Relaxed structures: P-3m1 ZrSe2(0001) on R-3 MgPSe3(0001)

3 cells of ZrSe2(0001) on 1 of MgPSe3(0001), with [1-100] along [1-210]; the film is strained by −2.8% and −2.8% in the plane and +3.1% along its normal. The learned potential PET-MAD placed the film on the substrate, for up to three pairs of terminations. DFT then relaxed up to 6 Å on each side of the interface, with the rest of the substrate held and the rest of the film rigid, and the same atoms of each slab alone.

The interface (6 Mg, 6 P, 42 Se and 12 Zr atoms), relaxed in r2SCAN+rVV10:
66
Lattice="6.3918 0 0 -3.1959 5.5354 0 0 0 56" pbc="T T F"
Se 4.251 0.018 6.958
Se 1.085 1.837 6.957
Se 4.244 3.675 6.958
P 3.195 1.844 7.56
Mg 6.388 0.001 8.682
Mg -0.004 3.691 8.664
P 3.195 1.847 9.774
Se 2.148 0.017 10.379
Se 5.304 1.856 10.382
Se 2.131 3.669 10.379
Se 1.035 1.837 13.666
Se -2.122 3.72 13.666
Se 1.087 5.513 13.666
P 0 0 14.27
Mg 3.196 1.845 15.353
Mg 0 3.69 15.403
P 0 0 16.486
Se 2.109 0.022 17.089
Se 5.318 1.815 17.089
Se 2.161 3.698 17.089
Se 1.08 1.869 20.378
Se -2.096 3.679 20.379
Se 1.06 5.523 20.378
P 0.014 3.69 20.982
Mg 0.016 0.001 22.08
Mg 3.212 1.846 22.1
P 0.017 3.691 23.204
Se -1.033 1.859 23.804
Se 2.129 3.697 23.804
Se -1.045 5.517 23.804
Se 1.096 1.842 26.977
Se -2.102 3.688 26.978
Se 1.096 5.534 26.977
Zr 3.227 1.842 28.588
Zr 0.031 3.687 28.59
Zr -3.165 5.533 28.588
Se -1.035 1.843 30.201
Se 2.16 3.688 30.201
Se -1.035 5.532 30.201
Se 1.094 1.842 33.249
Se -2.102 3.688 33.249
Se 1.094 5.533 33.249
Zr 3.227 1.844 34.869
Zr 0.031 3.689 34.869
Zr -3.165 5.534 34.869
Se -1.035 1.842 36.487
Se 2.161 3.687 36.487
Se -1.035 5.532 36.487
Se 1.094 1.842 39.637
Se -2.102 3.688 39.637
Se 1.094 5.533 39.637
Zr 3.227 1.844 41.256
Zr 0.031 3.689 41.256
Zr -3.165 5.534 41.256
Se -1.035 1.842 42.875
Se 2.161 3.687 42.875
Se -1.035 5.532 42.875
Se 1.097 1.834 45.857
Se -2.099 3.679 45.857
Se 1.096 5.525 45.857
Zr 3.22 1.839 47.463
Zr 0.024 3.684 47.463
Zr -3.172 5.529 47.463
Se -1.034 1.835 49.076
Se 2.162 3.68 49.076
Se -1.034 5.525 49.076

The strained slab of P-3m1 ZrSe2(0001) alone (24 Se and 12 Zr atoms), relaxed in r2SCAN+rVV10:
36
Lattice="6.3918 0 0 -3.1959 5.5354 0 0 0 35.84" pbc="T T F"
Se 1.1 1.847 6.901
Se -2.092 3.691 6.9
Se 1.101 5.534 6.902
Zr 3.236 1.839 8.51
Zr 0.041 3.684 8.519
Zr -3.155 5.53 8.511
Se 2.167 0.004 10.12
Se -1.029 1.845 10.121
Se 2.168 3.693 10.12
Se 1.108 1.842 13.113
Se -2.088 3.687 13.113
Se 1.108 5.532 13.113
Zr 3.241 1.843 14.733
Zr 0.045 3.688 14.733
Zr -3.151 5.533 14.733
Se -1.021 1.841 16.351
Se 2.175 3.686 16.351
Se -1.021 5.531 16.351
Se 1.108 1.842 19.501
Se -2.088 3.687 19.501
Se 1.108 5.532 19.501
Zr 3.241 1.843 21.12
Zr 0.045 3.688 21.12
Zr -3.151 5.533 21.12
Se -1.021 1.841 22.739
Se 2.175 3.686 22.739
Se -1.021 5.531 22.739
Se 1.11 1.833 25.721
Se -2.086 3.679 25.721
Se 1.11 5.524 25.721
Zr 3.234 1.838 27.327
Zr 0.038 3.683 27.327
Zr -3.158 5.528 27.327
Se -1.02 1.834 28.94
Se 2.176 3.679 28.94
Se -1.02 5.525 28.94
